Relaxed structures: Pmc21 InGaN2(010) [wurtzite (10-10)] on C2/m HgCdO2(100)

4 cells of InGaN2(010) on 3 of HgCdO2(100), with [100] along [001]; the film is strained by −3.2% and −4.7% in the plane and +3.3% along its normal. The learned potential PET-MAD placed the film on the substrate, for up to three pairs of terminations. DFT then relaxed up to 6 Å on each side of the interface, with the rest of the substrate held and the rest of the film rigid, and the same atoms of each slab alone.

The interface (24 Cd, 32 Ga, 24 Hg, 32 In, 64 N and 48 O atoms), relaxed in r2SCAN+rVV10:
224
Lattice="0 6.4658 0 -10.3898 0 0 0 0 60.48" pbc="T T F"
O -8.657 3.6 7.485
O -5.194 3.6 7.485
O -1.731 3.6 7.485
Hg -8.657 5.488 8.009
Hg -5.194 5.488 8.009
Hg -1.73 5.488 8.009
Cd -6.927 2.368 8.116
Cd -3.464 2.368 8.116
Cd 0 2.368 8.116
O -8.659 0.922 8.56
O -5.196 0.922 8.56
O -1.732 0.922 8.56
O -6.926 2.713 10.361
O -3.463 2.713 10.361
O 0.001 2.713 10.361
Cd -8.659 1.331 10.895
Cd -5.196 1.331 10.895
Cd -1.732 1.331 10.895
Hg -6.926 4.574 10.974
Hg -3.463 4.574 10.974
Hg 0 4.574 10.974
O -6.928 6.443 11.567
O -3.465 6.443 11.567
O -0.002 6.443 11.567
O -8.658 1.889 13.136
O -5.195 1.889 13.136
O -1.732 1.889 13.136
Cd -6.926 0.526 13.822
Cd -3.463 0.526 13.822
Cd 0 0.526 13.822
Hg -8.658 3.759 13.822
Hg -5.195 3.759 13.822
Hg -1.732 3.759 13.822
O -8.658 5.628 14.507
O -5.195 5.628 14.507
O -1.732 5.628 14.507
O -6.926 1.137 16.05
O -3.463 1.137 16.05
O 0 1.137 16.05
Hg -6.926 3.007 16.735
Hg -3.463 3.007 16.735
Hg 0 3.007 16.735
Cd -8.658 6.24 16.735
Cd -5.195 6.24 16.735
Cd -1.732 6.24 16.735
O -6.926 4.877 17.421
O -3.463 4.877 17.421
O 0 4.877 17.421
O -8.658 0.385 18.964
O -5.195 0.385 18.964
O -1.732 0.385 18.964
Hg -8.658 2.255 19.649
Hg -5.195 2.255 19.649
Hg -1.732 2.255 19.649
Cd -6.926 5.488 19.649
Cd -3.463 5.488 19.649
Cd 0 5.488 19.649
O -8.658 4.125 20.335
O -5.195 4.125 20.335
O -1.732 4.125 20.335
O -6.926 6.099 21.878
O -3.463 6.099 21.878
O 0 6.099 21.878
Hg -6.926 1.503 22.563
Hg -3.463 1.503 22.563
Hg 0 1.503 22.563
Cd -8.658 4.736 22.563
Cd -5.195 4.736 22.563
Cd -1.732 4.736 22.563
O -6.926 3.373 23.249
O -3.463 3.373 23.249
O 0 3.373 23.249
O -8.584 5.286 24.813
O -5.194 5.271 24.812
O -1.792 5.294 24.808
Hg -1.714 0.694 25.442
Cd -10.382 4.015 25.39
Hg -8.653 0.682 25.453
Cd -6.865 3.874 25.488
Cd -3.517 3.868 25.473
Hg -5.199 0.633 25.566
O -8.685 2.572 26.03
O -1.685 2.586 26.016
O -5.2 2.462 26.325
O -10.373 4.626 27.632
O -3.562 4.441 27.733
O -6.818 4.437 27.773
Cd -8.752 3.263 28.119
Cd -1.637 3.302 28.109
Hg -3.331 6.364 28.245
Hg -7 6.344 28.384
Cd -5.182 3.026 28.625
O -3.071 1.829 28.846
Hg -0.144 6.448 28.78
O -7.263 1.847 28.941
O -0.093 2.106 29.639
In -2.898 2.112 30.948
N -4.908 5.431 30.93
In -7.735 2.141 30.971
N -9.932 2.156 31.022
N -5.012 2.245 30.974
N -10.1 5.432 30.974
In -7.983 5.381 30.991
In -2.81 5.363 31.021
Ga -5.347 0.561 31.926
Ga -0.155 3.807 31.924
Ga -0.149 0.538 32.001
Ga -5.349 3.85 31.969
N -2.054 0.551 32.091
N -2.054 3.712 32.061
N -7.256 3.805 32.144
N -7.246 0.498 32.154
N -4.654 0.567 33.745
N -9.868 3.777 33.731
N -9.852 0.559 33.78
N -4.648 3.804 33.768
Ga -7.951 0.543 33.919
Ga -2.759 0.549 33.893
Ga -7.968 3.78 33.911
Ga -2.752 3.768 33.885
N -7.464 2.166 34.876
In -5.322 2.179 34.92
N -2.267 2.161 34.868
In -0.133 2.175 34.936
N -7.469 5.39 34.885
In -5.324 5.419 34.925
N -2.264 5.391 34.856
In -0.129 5.393 34.929
N -10.063 2.17 37.031
In -7.926 2.166 36.97
N -4.869 2.17 37.031
In -2.732 2.166 36.97
N -10.063 5.403 37.031
In -7.926 5.399 36.97
N -4.869 5.403 37.031
In -2.732 5.399 36.97
Ga -5.353 0.552 38.015
Ga -0.158 0.552 38.015
Ga -5.353 3.785 38.015
Ga -0.158 3.785 38.015
N -7.255 0.549 38.139
N -2.06 0.549 38.139
N -7.255 3.783 38.139
N -2.06 3.783 38.139
N -9.852 0.552 39.801
N -4.657 0.552 39.801
N -9.852 3.785 39.801
N -4.657 3.785 39.801
Ga -7.949 0.552 39.925
Ga -2.755 0.552 39.925
Ga -7.949 3.785 39.925
Ga -2.755 3.785 39.925
N -7.467 2.171 40.91
N -2.272 2.171 40.91
N -7.467 5.404 40.91
N -2.272 5.404 40.91
In -5.328 2.169 40.971
In -0.134 2.169 40.971
In -5.328 5.402 40.971
In -0.134 5.402 40.971
In -7.926 2.166 43.012
In -2.732 2.166 43.012
In -7.926 5.399 43.012
In -2.732 5.399 43.012
N -10.063 2.17 43.073
N -4.869 2.17 43.073
N -10.063 5.403 43.073
N -4.869 5.403 43.073
Ga -5.353 0.552 44.057
Ga -0.158 0.552 44.057
Ga -5.353 3.785 44.057
Ga -0.158 3.785 44.057
N -7.255 0.549 44.181
N -2.06 0.549 44.181
N -7.255 3.783 44.181
N -2.06 3.783 44.181
N -9.852 0.552 45.843
N -4.657 0.552 45.843
N -9.852 3.785 45.843
N -4.657 3.785 45.843
Ga -7.949 0.552 45.967
Ga -2.755 0.552 45.967
Ga -7.949 3.785 45.967
Ga -2.755 3.785 45.967
N -7.467 2.171 46.952
In -5.328 2.169 47.013
N -2.272 2.171 46.952
In -0.134 2.169 47.013
N -7.467 5.404 46.952
In -5.328 5.402 47.013
N -2.272 5.404 46.952
In -0.134 5.402 47.013
N -10.05 2.166 49.102
In -7.914 2.165 49.062
N -4.855 2.166 49.102
In -2.719 2.165 49.062
N -10.05 5.399 49.102
In -7.914 5.398 49.062
N -4.855 5.399 49.102
In -2.719 5.398 49.062
Ga -5.361 0.55 50.044
Ga -0.166 0.55 50.044
Ga -5.361 3.783 50.044
Ga -0.166 3.783 50.044
N -7.251 0.548 50.229
N -2.057 0.548 50.229
N -7.251 3.781 50.229
N -2.057 3.781 50.229
N -9.83 0.546 51.848
N -4.635 0.546 51.848
N -9.83 3.779 51.848
N -4.635 3.779 51.848
Ga -7.939 0.546 52.073
Ga -2.744 0.546 52.073
Ga -7.939 3.779 52.073
Ga -2.744 3.779 52.073
In -5.484 2.163 52.85
In -0.289 2.163 52.85
In -5.484 5.395 52.85
In -0.289 5.395 52.85
N -7.52 2.164 53.031
N -2.325 2.164 53.031
N -7.52 5.396 53.031
N -2.325 5.396 53.031

The strained slab of Pmc21 InGaN2(010) [wurtzite (10-10)] alone (32 Ga, 32 In and 64 N atoms), relaxed in r2SCAN+rVV10:
128
Lattice="0 6.4658 0 -10.3898 0 0 0 0 35.84" pbc="T T F"
N -10.1 2.146 6.896
N -4.906 2.146 6.896
N -10.101 5.379 6.896
N -4.905 5.379 6.896
In -8.047 2.145 7.016
In -2.853 2.145 7.016
In -8.048 5.378 7.016
In -2.852 5.378 7.016
Ga -5.327 0.529 7.837
Ga -0.132 0.529 7.837
Ga -5.327 3.762 7.837
Ga -0.132 3.762 7.837
N -7.225 0.528 8.05
N -2.03 0.529 8.05
N -7.225 3.762 8.05
N -2.03 3.761 8.05
N -9.843 0.53 9.683
N -4.648 0.53 9.683
N -9.843 3.763 9.683
N -4.648 3.763 9.683
Ga -7.949 0.53 9.85
Ga -2.754 0.53 9.85
Ga -7.949 3.763 9.85
Ga -2.754 3.763 9.85
N -7.446 2.146 10.804
In -5.306 2.147 10.848
N -2.251 2.146 10.805
In -0.111 2.147 10.849
N -7.446 5.379 10.805
In -5.306 5.38 10.849
N -2.251 5.379 10.804
In -0.111 5.38 10.848
In -7.913 2.148 12.9
In -2.718 2.148 12.9
In -7.913 5.381 12.9
In -2.718 5.381 12.9
N -10.05 2.152 12.96
N -4.855 2.152 12.96
N -10.05 5.385 12.96
N -4.855 5.385 12.96
Ga -5.339 0.533 13.945
Ga -0.144 0.533 13.945
Ga -5.339 3.766 13.945
Ga -0.144 3.766 13.945
N -7.242 0.531 14.068
N -2.047 0.531 14.068
N -7.242 3.764 14.068
N -2.047 3.764 14.068
N -9.839 0.533 15.731
N -4.644 0.533 15.731
N -9.839 3.766 15.731
N -4.644 3.766 15.731
Ga -7.936 0.533 15.855
Ga -2.741 0.533 15.855
Ga -7.936 3.766 15.855
Ga -2.741 3.766 15.855
N -7.453 2.153 16.84
N -2.258 2.153 16.84
N -7.453 5.386 16.84
N -2.258 5.386 16.84
In -5.315 2.15 16.901
In -0.12 2.15 16.901
In -5.315 5.383 16.901
In -0.12 5.383 16.901
In -7.913 2.148 18.942
In -2.718 2.148 18.942
In -7.913 5.381 18.942
In -2.718 5.381 18.942
N -10.05 2.152 19.003
N -4.855 2.152 19.003
N -10.05 5.385 19.003
N -4.855 5.385 19.003
Ga -5.339 0.533 19.987
Ga -0.144 0.533 19.987
Ga -5.339 3.766 19.987
Ga -0.144 3.766 19.987
N -7.242 0.531 20.111
N -2.047 0.531 20.111
N -7.242 3.764 20.111
N -2.047 3.764 20.111
N -9.839 0.533 21.773
N -4.644 0.533 21.773
N -9.839 3.766 21.773
N -4.644 3.766 21.773
Ga -7.936 0.533 21.897
Ga -2.741 0.533 21.897
Ga -7.936 3.766 21.897
Ga -2.741 3.766 21.897
N -7.453 2.153 22.882
In -5.315 2.15 22.943
N -2.258 2.153 22.882
In -0.12 2.15 22.943
N -7.453 5.386 22.882
In -5.315 5.383 22.943
N -2.258 5.386 22.882
In -0.12 5.383 22.943
N -10.036 2.148 25.032
In -7.9 2.146 24.992
N -4.841 2.148 25.032
In -2.706 2.146 24.992
N -10.036 5.381 25.032
In -7.9 5.379 24.992
N -4.841 5.381 25.032
In -2.706 5.379 24.992
Ga -5.347 0.532 25.974
Ga -0.152 0.532 25.974
Ga -5.347 3.765 25.974
Ga -0.152 3.765 25.974
N -7.238 0.529 26.159
N -2.043 0.529 26.159
N -7.238 3.762 26.159
N -2.043 3.762 26.159
N -9.817 0.527 27.778
N -4.622 0.527 27.778
N -9.817 3.76 27.778
N -4.622 3.76 27.778
Ga -7.925 0.528 28.003
Ga -2.73 0.528 28.003
Ga -7.925 3.761 28.003
Ga -2.73 3.761 28.003
In -5.47 2.144 28.78
In -0.276 2.144 28.78
In -5.47 5.377 28.78
In -0.276 5.377 28.78
N -7.506 2.145 28.96
N -2.312 2.145 28.96
N -7.506 5.378 28.96
N -2.312 5.378 28.96

The interface (24 Cd, 32 Ga, 24 Hg, 32 In, 64 N and 48 O atoms), relaxed in r2SCAN+rVV10:
224
Lattice="0 6.4658 0 -10.3898 0 0 0 0 60.48" pbc="T T F"
O -8.657 3.6 7.357
O -5.194 3.6 7.357
O -1.731 3.6 7.357
Hg -8.657 5.488 7.882
Hg -5.194 5.488 7.882
Hg -1.73 5.488 7.882
Cd -6.927 2.368 7.989
Cd -3.464 2.368 7.989
Cd 0 2.368 7.989
O -8.659 0.922 8.433
O -5.196 0.922 8.433
O -1.732 0.922 8.433
O -6.926 2.713 10.234
O -3.463 2.713 10.234
O 0.001 2.713 10.234
Cd -8.659 1.331 10.768
Cd -5.196 1.331 10.768
Cd -1.732 1.331 10.768
Hg -6.926 4.574 10.847
Hg -3.463 4.574 10.847
Hg 0 4.574 10.847
O -6.928 6.443 11.44
O -3.465 6.443 11.44
O -0.002 6.443 11.44
O -8.658 1.889 13.009
O -5.195 1.889 13.009
O -1.732 1.889 13.009
Cd -6.926 0.526 13.695
Cd -3.463 0.526 13.695
Cd 0 0.526 13.695
Hg -8.658 3.759 13.695
Hg -5.195 3.759 13.695
Hg -1.732 3.759 13.695
O -8.658 5.628 14.38
O -5.195 5.628 14.38
O -1.732 5.628 14.38
O -6.926 1.137 15.923
O -3.463 1.137 15.923
O 0 1.137 15.923
Hg -6.926 3.007 16.608
Hg -3.463 3.007 16.608
Hg 0 3.007 16.608
Cd -8.658 6.24 16.608
Cd -5.195 6.24 16.608
Cd -1.732 6.24 16.608
O -6.926 4.877 17.294
O -3.463 4.877 17.294
O 0 4.877 17.294
O -8.658 0.385 18.837
O -5.195 0.385 18.837
O -1.732 0.385 18.837
Hg -8.658 2.255 19.523
Hg -5.195 2.255 19.523
Hg -1.732 2.255 19.523
Cd -6.926 5.488 19.523
Cd -3.463 5.488 19.523
Cd 0 5.488 19.523
O -8.658 4.125 20.208
O -5.195 4.125 20.208
O -1.732 4.125 20.208
O -6.926 6.099 21.751
O -3.463 6.099 21.751
O 0 6.099 21.751
Hg -6.926 1.503 22.436
Hg -3.463 1.503 22.436
Hg 0 1.503 22.436
Cd -8.658 4.736 22.436
Cd -5.195 4.736 22.436
Cd -1.732 4.736 22.436
O -6.926 3.373 23.122
O -3.463 3.373 23.122
O 0 3.373 23.122
O -5.227 5.2 24.712
O -8.678 5.26 24.716
O -1.681 5.338 24.74
Hg -5.163 0.644 25.146
Hg -8.731 0.685 25.29
Cd -6.997 3.793 25.309
Cd -3.376 3.975 25.318
Cd -0.055 3.92 25.422
Hg -1.736 0.696 25.521
O -5.047 2.563 25.549
O -8.838 2.553 25.897
O -1.793 2.518 26.278
O -6.858 1.379 27.408
O -6.858 4.013 27.614
Cd -5.116 2.766 27.73
O -3.43 4.311 27.675
Hg -6.894 5.958 27.825
O -10.304 4.22 27.861
Cd -8.421 2.701 28.261
Hg -10.201 6.116 28.353
Cd -1.782 2.998 28.513
Hg -3.797 6.069 28.521
O -10.133 1.563 28.972
O -4.316 1.437 29.211
N -7.254 1.893 30.485
N -7.232 5.121 30.532
N -2.034 5.124 30.52
N -1.972 1.976 30.586
Ga -5.396 1.764 30.718
Ga -0.139 1.813 30.809
Ga -5.477 5.057 31.032
Ga -0.26 5.06 31.022
N -9.989 0.213 31.746
In -7.861 0.288 31.679
In -2.683 0.326 31.655
N -9.954 3.447 31.694
N -4.822 3.404 31.675
In -7.828 3.477 31.701
In -2.705 3.526 31.741
N -4.806 0.205 31.758
In -5.295 0.248 33.848
N -7.426 0.26 33.845
N -2.229 0.267 33.822
In -0.097 0.25 33.845
In -5.288 3.465 33.822
In -0.079 3.472 33.818
N -7.417 3.49 33.855
N -2.214 3.501 33.859
Ga -7.889 1.87 34.833
Ga -2.691 1.873 34.831
Ga -7.892 5.108 34.831
Ga -2.697 5.118 34.83
N -9.792 1.868 34.977
N -4.592 1.866 34.978
N -9.796 5.091 34.973
N -4.599 5.086 34.972
N -7.204 1.871 36.626
N -2.009 1.871 36.626
N -7.204 5.104 36.626
N -2.009 5.104 36.626
Ga -5.301 1.871 36.751
Ga -0.106 1.871 36.751
Ga -5.301 5.104 36.751
Ga -0.106 5.104 36.751
N -10.013 0.257 37.735
N -4.818 0.257 37.735
N -10.013 3.49 37.735
N -4.818 3.49 37.735
In -7.875 0.255 37.797
In -2.68 0.255 37.797
In -7.875 3.488 37.797
In -2.68 3.488 37.797
In -5.278 0.252 39.838
In -0.083 0.252 39.838
In -5.278 3.485 39.838
In -0.083 3.485 39.838
N -7.415 0.256 39.898
N -2.22 0.256 39.898
N -7.415 3.489 39.898
N -2.22 3.489 39.898
Ga -7.899 1.871 40.883
Ga -2.704 1.871 40.883
Ga -7.899 5.104 40.883
Ga -2.704 5.104 40.883
N -9.802 1.868 41.006
N -4.607 1.868 41.006
N -9.802 5.101 41.006
N -4.607 5.101 41.006
N -7.204 1.871 42.669
N -2.009 1.871 42.669
N -7.204 5.104 42.669
N -2.009 5.104 42.669
Ga -5.301 1.871 42.793
Ga -0.106 1.871 42.793
Ga -5.301 5.104 42.793
Ga -0.106 5.104 42.793
N -10.013 0.257 43.778
In -7.875 0.255 43.839
N -4.818 0.257 43.778
In -2.68 0.255 43.839
N -10.013 3.49 43.778
In -7.875 3.488 43.839
N -4.818 3.49 43.778
In -2.68 3.488 43.839
N -7.415 0.256 45.941
In -5.278 0.252 45.88
N -2.22 0.256 45.941
In -0.083 0.252 45.88
N -7.415 3.489 45.941
In -5.278 3.485 45.88
N -2.22 3.489 45.941
In -0.083 3.485 45.88
Ga -7.899 1.871 46.925
Ga -2.704 1.871 46.925
Ga -7.899 5.104 46.925
Ga -2.704 5.104 46.925
N -9.802 1.868 47.049
N -4.607 1.868 47.049
N -9.802 5.101 47.049
N -4.607 5.101 47.049
N -7.193 1.868 48.705
N -1.998 1.868 48.705
N -7.193 5.101 48.705
N -1.998 5.101 48.705
Ga -5.289 1.867 48.847
Ga -0.095 1.867 48.847
Ga -5.289 5.1 48.847
Ga -0.095 5.1 48.847
N -10.024 0.252 49.832
In -7.893 0.251 49.832
N -4.829 0.252 49.832
In -2.699 0.251 49.832
N -10.024 3.484 49.832
In -7.893 3.484 49.832
N -4.829 3.484 49.832
In -2.699 3.484 49.832
In -5.269 0.248 51.999
In -0.074 0.248 51.999
N -7.38 0.252 51.972
N -2.185 0.252 51.972
N -7.38 3.485 51.972
In -5.269 3.48 51.999
N -2.185 3.485 51.972
In -0.074 3.48 51.999
Ga -8.082 1.868 52.677
Ga -2.887 1.868 52.677
Ga -8.082 5.101 52.677
Ga -2.887 5.101 52.677
N -9.83 1.864 53.127
N -4.635 1.864 53.127
N -9.83 5.097 53.127
N -4.635 5.097 53.127

The strained slab of Pmc21 InGaN2(010) [wurtzite (10-10)] alone (32 Ga, 32 In and 64 N atoms), relaxed in r2SCAN+rVV10:
128
Lattice="0 6.4658 0 -10.3898 0 0 0 0 35.84" pbc="T T F"
N -7.234 1.872 6.619
N -2.039 1.872 6.619
N -7.234 5.105 6.619
N -2.039 5.104 6.619
Ga -5.486 1.872 7.067
Ga -0.291 1.872 7.067
Ga -5.486 5.105 7.067
Ga -0.291 5.105 7.067
In -7.869 0.255 7.748
In -2.674 0.255 7.748
In -7.869 3.488 7.748
In -2.674 3.488 7.748
N -9.98 0.256 7.786
N -4.785 0.256 7.786
N -9.98 3.489 7.786
N -4.785 3.489 7.786
N -7.423 0.257 9.927
In -5.295 0.257 9.922
N -2.228 0.257 9.927
In -0.1 0.257 9.922
N -7.423 3.49 9.927
In -5.295 3.49 9.922
N -2.228 3.49 9.927
In -0.1 3.49 9.922
Ga -7.887 1.873 10.909
Ga -2.692 1.873 10.909
Ga -7.887 5.106 10.909
Ga -2.692 5.106 10.909
N -9.792 1.873 11.055
N -4.597 1.873 11.055
N -9.792 5.106 11.055
N -4.597 5.106 11.055
N -7.204 1.874 12.708
N -2.009 1.874 12.708
N -7.204 5.107 12.708
N -2.009 5.107 12.708
Ga -5.301 1.874 12.832
Ga -0.106 1.874 12.832
Ga -5.301 5.107 12.832
Ga -0.106 5.107 12.832
N -10.012 0.26 13.817
N -4.818 0.26 13.817
N -10.012 3.493 13.817
N -4.818 3.493 13.817
In -7.874 0.258 13.878
In -2.68 0.258 13.878
In -7.874 3.491 13.878
In -2.68 3.491 13.878
In -5.278 0.255 15.919
In -0.083 0.255 15.919
In -5.278 3.488 15.919
In -0.083 3.488 15.919
N -7.415 0.259 15.98
N -2.22 0.259 15.98
N -7.415 3.492 15.98
N -2.22 3.492 15.98
Ga -7.899 1.874 16.965
Ga -2.704 1.874 16.965
Ga -7.899 5.107 16.965
Ga -2.704 5.107 16.965
N -9.801 1.871 17.088
N -4.606 1.871 17.088
N -9.801 5.104 17.088
N -4.606 5.104 17.088
N -7.204 1.874 18.75
N -2.009 1.874 18.75
N -7.204 5.107 18.75
N -2.009 5.107 18.75
Ga -5.301 1.874 18.875
Ga -0.106 1.874 18.875
Ga -5.301 5.107 18.875
Ga -0.106 5.107 18.875
N -10.012 0.26 19.859
In -7.874 0.258 19.921
N -4.818 0.26 19.859
In -2.68 0.258 19.921
N -10.012 3.493 19.859
In -7.874 3.491 19.921
N -4.818 3.493 19.859
In -2.68 3.491 19.921
N -7.415 0.259 22.022
In -5.278 0.255 21.962
N -2.22 0.259 22.022
In -0.083 0.255 21.962
N -7.415 3.492 22.022
In -5.278 3.488 21.962
N -2.22 3.492 22.022
In -0.083 3.488 21.962
Ga -7.899 1.874 23.007
Ga -2.704 1.874 23.007
Ga -7.899 5.107 23.007
Ga -2.704 5.107 23.007
N -9.801 1.871 23.13
N -4.606 1.871 23.13
N -9.801 5.104 23.13
N -4.606 5.104 23.13
N -7.193 1.871 24.786
N -1.998 1.871 24.786
N -7.193 5.104 24.786
N -1.998 5.104 24.786
Ga -5.289 1.871 24.928
Ga -0.094 1.871 24.928
Ga -5.289 5.103 24.928
Ga -0.094 5.103 24.928
N -10.024 0.255 25.914
In -7.893 0.254 25.914
N -4.829 0.255 25.914
In -2.698 0.254 25.914
N -10.024 3.487 25.914
In -7.893 3.487 25.914
N -4.829 3.487 25.914
In -2.698 3.487 25.914
N -7.379 0.255 28.053
In -5.269 0.251 28.081
N -2.184 0.255 28.053
In -0.074 0.251 28.081
N -7.379 3.488 28.053
In -5.269 3.484 28.081
N -2.184 3.488 28.053
In -0.074 3.484 28.081
Ga -8.082 1.871 28.759
Ga -2.887 1.871 28.759
Ga -8.082 5.104 28.759
Ga -2.887 5.104 28.759
N -9.83 1.867 29.208
N -4.635 1.867 29.208
N -9.83 5.1 29.208
N -4.635 5.1 29.208
